Relaxed structures: Rb4I3BrF4

A uniaxial stress strained Rb4I3BrF4 along [001]. Positive strain is tensile. Indices refer to the conventional cell of the ordered crystal (Amm2). On the tetragonal axes of the simpler crystal in which I and Br aren't told apart, [001] is of the type <001>. The atoms and the rest of the lattice relaxed, so that the only stress is the imposed one.

Rb4I3BrF4 (Amm2), relaxed in r2SCAN (our DFT code):
{"group": "Amm2", "cell": {"a": 5.846, "b": 5.849, "c": 20.773}, "sites": [["Br", "2b", 0.5, 0, 0.0614], ["F", "2a", 0, 0, 0.3076], ["F", "2a", 0, 0, 0.6905], ["F", "2b", 0.5, 0, 0.1939], ["F", "2b", 0.5, 0, 0.8188], ["I", "2a", 0, 0, 0.4316], ["I", "2a", 0, 0, 0.5635], ["I", "2b", 0.5, 0, 0.9379], ["Rb", "2a", 0, 0, 0.175], ["Rb", "2a", 0, 0, 0.8205], ["Rb", "2b", 0.5, 0, 0.3213], ["Rb", "2b", 0.5, 0, 0.678]]}

Rb4I3BrF4 (Amm2), relaxed in r2SCAN+D3(BJ)-ATM (our DFT code):
{"group": "Amm2", "cell": {"a": 5.794, "b": 5.797, "c": 20.71}, "sites": [["Br", "2b", 0.5, 0, 0.0622], ["F", "2a", 0, 0, 0.3071], ["F", "2a", 0, 0, 0.6903], ["F", "2b", 0.5, 0, 0.1939], ["F", "2b", 0.5, 0, 0.8189], ["I", "2a", 0, 0, 0.4312], ["I", "2a", 0, 0, 0.5632], ["I", "2b", 0.5, 0, 0.9386], ["Rb", "2a", 0, 0, 0.1746], ["Rb", "2a", 0, 0, 0.8205], ["Rb", "2b", 0.5, 0, 0.3215], ["Rb", "2b", 0.5, 0, 0.678]]}

Rb4I3BrF4 (Amm2), relaxed in WC (SIESTA):
{"group": "Amm2", "cell": {"a": 5.736, "b": 5.744, "c": 20.344}, "sites": [["Br", "2b", 0.5, 0, 0.0676], ["F", "2a", 0, 0, 0.3059], ["F", "2a", 0, 0, 0.6902], ["F", "2b", 0.5, 0, 0.1926], ["F", "2b", 0.5, 0, 0.8176], ["I", "2a", 0, 0, 0.429], ["I", "2a", 0, 0, 0.5651], ["I", "2b", 0.5, 0, 0.9394], ["Rb", "2a", 0, 0, 0.1724], ["Rb", "2a", 0, 0, 0.8224], ["Rb", "2b", 0.5, 0, 0.3226], ["Rb", "2b", 0.5, 0, 0.6752]]}

Rb4I3BrF4 (Amm2), +0.5% uniaxial strain along [001], relaxed in r2SCAN (our DFT code):
{"group": "Amm2", "cell": {"a": 5.839, "b": 5.84, "c": 20.878}, "sites": [["Br", "2b", 0.5, 0, 0.0607], ["F", "2a", 0, 0, 0.3081], ["F", "2a", 0, 0, 0.6903], ["F", "2b", 0.5, 0, 0.194], ["F", "2b", 0.5, 0, 0.8194], ["I", "2a", 0, 0, 0.4319], ["I", "2a", 0, 0, 0.5632], ["I", "2b", 0.5, 0, 0.9378], ["Rb", "2a", 0, 0, 0.1754], ["Rb", "2a", 0, 0, 0.8202], ["Rb", "2b", 0.5, 0, 0.3212], ["Rb", "2b", 0.5, 0, 0.6779]]}

Rb4I3BrF4 (Amm2), +0.5% uniaxial strain along [001], relaxed in PBEsol (our DFT code):
{"group": "Amm2", "cell": {"a": 5.809, "b": 5.81, "c": 20.539}, "sites": [["Br", "2b", 0.5, 0, 0.063], ["F", "2a", 0, 0, 0.3079], ["F", "2a", 0, 0, 0.6901], ["F", "2b", 0.5, 0, 0.1932], ["F", "2b", 0.5, 0, 0.819], ["I", "2a", 0, 0, 0.4309], ["I", "2a", 0, 0, 0.5643], ["I", "2b", 0.5, 0, 0.938], ["Rb", "2a", 0, 0, 0.174], ["Rb", "2a", 0, 0, 0.8217], ["Rb", "2b", 0.5, 0, 0.322], ["Rb", "2b", 0.5, 0, 0.676]]}

Rb4I3BrF4 (Amm2), +0.5% uniaxial strain along [001], relaxed in WC (SIESTA):
{"group": "Amm2", "cell": {"a": 5.726, "b": 5.733, "c": 20.446}, "sites": [["Br", "2b", 0.5, 0, 0.0674], ["F", "2a", 0, 0, 0.3062], ["F", "2a", 0, 0, 0.6897], ["F", "2b", 0.5, 0, 0.1926], ["F", "2b", 0.5, 0, 0.8184], ["I", "2a", 0, 0, 0.4291], ["I", "2a", 0, 0, 0.5646], ["I", "2b", 0.5, 0, 0.9399], ["Rb", "2a", 0, 0, 0.1726], ["Rb", "2a", 0, 0, 0.822], ["Rb", "2b", 0.5, 0, 0.3224], ["Rb", "2b", 0.5, 0, 0.6751]]}

Rb4I3BrF4 (Amm2), +1% uniaxial strain along [001], relaxed in r2SCAN (our DFT code):
{"group": "Amm2", "cell": {"a": 5.832, "b": 5.831, "c": 20.982}, "sites": [["Br", "2b", 0.5, 0, 0.9399], ["F", "2a", 0, 0, 0.3099], ["F", "2a", 0, 0, 0.6915], ["F", "2b", 0.5, 0, 0.1801], ["F", "2b", 0.5, 0, 0.8058], ["I", "2a", 0, 0, 0.4371], ["I", "2a", 0, 0, 0.5678], ["I", "2b", 0.5, 0, 0.0622], ["Rb", "2a", 0, 0, 0.1801], ["Rb", "2a", 0, 0, 0.8242], ["Rb", "2b", 0.5, 0, 0.3222], ["Rb", "2b", 0.5, 0, 0.679]]}

Rb4I3BrF4 (Amm2), +1% uniaxial strain along [001], relaxed in PBEsol (our DFT code):
{"group": "Amm2", "cell": {"a": 5.802, "b": 5.8, "c": 20.641}, "sites": [["Br", "2b", 0.5, 0, 0.9375], ["F", "2a", 0, 0, 0.3103], ["F", "2a", 0, 0, 0.6917], ["F", "2b", 0.5, 0, 0.1802], ["F", "2b", 0.5, 0, 0.8067], ["I", "2a", 0, 0, 0.4361], ["I", "2a", 0, 0, 0.5689], ["I", "2b", 0.5, 0, 0.0619], ["Rb", "2a", 0, 0, 0.1786], ["Rb", "2a", 0, 0, 0.8257], ["Rb", "2b", 0.5, 0, 0.3242], ["Rb", "2b", 0.5, 0, 0.6782]]}

Rb4I3BrF4 (Amm2), +1% uniaxial strain along [001], relaxed in WC (SIESTA):
{"group": "Amm2", "cell": {"a": 5.717, "b": 5.723, "c": 20.548}, "sites": [["Br", "2b", 0.5, 0, 0.0671], ["F", "2a", 0, 0, 0.3067], ["F", "2a", 0, 0, 0.6894], ["F", "2b", 0.5, 0, 0.1926], ["F", "2b", 0.5, 0, 0.8193], ["I", "2a", 0, 0, 0.4293], ["I", "2a", 0, 0, 0.5643], ["I", "2b", 0.5, 0, 0.9401], ["Rb", "2a", 0, 0, 0.1727], ["Rb", "2a", 0, 0, 0.8217], ["Rb", "2b", 0.5, 0, 0.3221], ["Rb", "2b", 0.5, 0, 0.6747]]}

Rb4I3BrF4 (Amm2), +1.5% uniaxial strain along [001], relaxed in r2SCAN (our DFT code):
{"group": "Amm2", "cell": {"a": 5.825, "b": 5.822, "c": 21.086}, "sites": [["Br", "2b", 0.5, 0, 0.9406], ["F", "2a", 0, 0, 0.3101], ["F", "2a", 0, 0, 0.691], ["F", "2b", 0.5, 0, 0.1795], ["F", "2b", 0.5, 0, 0.8056], ["I", "2a", 0, 0, 0.4375], ["I", "2a", 0, 0, 0.5676], ["I", "2b", 0.5, 0, 0.0623], ["Rb", "2a", 0, 0, 0.1804], ["Rb", "2a", 0, 0, 0.8239], ["Rb", "2b", 0.5, 0, 0.3224], ["Rb", "2b", 0.5, 0, 0.6791]]}

Rb4I3BrF4 (Amm2), +1.5% uniaxial strain along [001], relaxed in PBEsol (our DFT code):
{"group": "Amm2", "cell": {"a": 5.794, "b": 5.79, "c": 20.744}, "sites": [["Br", "2b", 0.5, 0, 0.9381], ["F", "2a", 0, 0, 0.3106], ["F", "2a", 0, 0, 0.6912], ["F", "2b", 0.5, 0, 0.1795], ["F", "2b", 0.5, 0, 0.8065], ["I", "2a", 0, 0, 0.4364], ["I", "2a", 0, 0, 0.5687], ["I", "2b", 0.5, 0, 0.0619], ["Rb", "2a", 0, 0, 0.179], ["Rb", "2a", 0, 0, 0.8254], ["Rb", "2b", 0.5, 0, 0.3245], ["Rb", "2b", 0.5, 0, 0.6783]]}

Rb4I3BrF4 (Amm2), +1.5% uniaxial strain along [001], relaxed in r2SCAN+D3(BJ)-ATM (our DFT code):
{"group": "Amm2", "cell": {"a": 5.774, "b": 5.772, "c": 21.021}, "sites": [["Br", "2b", 0.5, 0, 0.0605], ["F", "2a", 0, 0, 0.3084], ["F", "2a", 0, 0, 0.6897], ["F", "2b", 0.5, 0, 0.1943], ["F", "2b", 0.5, 0, 0.8207], ["I", "2a", 0, 0, 0.4319], ["I", "2a", 0, 0, 0.5622], ["I", "2b", 0.5, 0, 0.9386], ["Rb", "2a", 0, 0, 0.1755], ["Rb", "2a", 0, 0, 0.8195], ["Rb", "2b", 0.5, 0, 0.321], ["Rb", "2b", 0.5, 0, 0.6776]]}

Rb4I3BrF4 (Amm2), +1.5% uniaxial strain along [001], relaxed in WC (SIESTA):
{"group": "Amm2", "cell": {"a": 5.71, "b": 5.712, "c": 20.649}, "sites": [["Br", "2b", 0.5, 0, 0.0669], ["F", "2a", 0, 0, 0.3071], ["F", "2a", 0, 0, 0.6889], ["F", "2b", 0.5, 0, 0.1926], ["F", "2b", 0.5, 0, 0.8202], ["I", "2a", 0, 0, 0.4294], ["I", "2a", 0, 0, 0.5639], ["I", "2b", 0.5, 0, 0.9405], ["Rb", "2a", 0, 0, 0.1729], ["Rb", "2a", 0, 0, 0.8214], ["Rb", "2b", 0.5, 0, 0.322], ["Rb", "2b", 0.5, 0, 0.6743]]}

Rb4I3BrF4 (Amm2), +1.5% uniaxial strain along [001], other dimensions held, relaxed in r2SCAN (our DFT code):
{"group": "Amm2", "cell": {"a": 5.846, "b": 5.849, "c": 21.086}, "sites": [["Br", "2b", 0.5, 0, 0.0589], ["F", "2a", 0, 0, 0.3092], ["F", "2a", 0, 0, 0.6901], ["F", "2b", 0.5, 0, 0.1944], ["F", "2b", 0.5, 0, 0.8201], ["I", "2a", 0, 0, 0.4327], ["I", "2a", 0, 0, 0.5629], ["I", "2b", 0.5, 0, 0.9371], ["Rb", "2a", 0, 0, 0.1763], ["Rb", "2a", 0, 0, 0.8197], ["Rb", "2b", 0.5, 0, 0.3208], ["Rb", "2b", 0.5, 0, 0.6777]]}

Rb4I3BrF4 (Amm2), +1.5% uniaxial strain along [001], other dimensions held, relaxed in PBEsol (our DFT code):
{"group": "Amm2", "cell": {"a": 5.818, "b": 5.82, "c": 20.744}, "sites": [["Br", "2b", 0.5, 0, 0.0616], ["F", "2a", 0, 0, 0.309], ["F", "2a", 0, 0, 0.6896], ["F", "2b", 0.5, 0, 0.1934], ["F", "2b", 0.5, 0, 0.8203], ["I", "2a", 0, 0, 0.4315], ["I", "2a", 0, 0, 0.5638], ["I", "2b", 0.5, 0, 0.9377], ["Rb", "2a", 0, 0, 0.1747], ["Rb", "2a", 0, 0, 0.8212], ["Rb", "2b", 0.5, 0, 0.3216], ["Rb", "2b", 0.5, 0, 0.6756]]}

Rb4I3BrF4 (Amm2), +1.5% uniaxial strain along [001], other dimensions held, relaxed in WC (SIESTA):
{"group": "Amm2", "cell": {"a": 5.737, "b": 5.743, "c": 20.649}, "sites": [["Br", "2b", 0.5, 0, 0.0667], ["F", "2a", 0, 0, 0.3071], ["F", "2a", 0, 0, 0.6891], ["F", "2b", 0.5, 0, 0.1926], ["F", "2b", 0.5, 0, 0.82], ["I", "2a", 0, 0, 0.4295], ["I", "2a", 0, 0, 0.5641], ["I", "2b", 0.5, 0, 0.9401], ["Rb", "2a", 0, 0, 0.1729], ["Rb", "2a", 0, 0, 0.8215], ["Rb", "2b", 0.5, 0, 0.322], ["Rb", "2b", 0.5, 0, 0.6744]]}
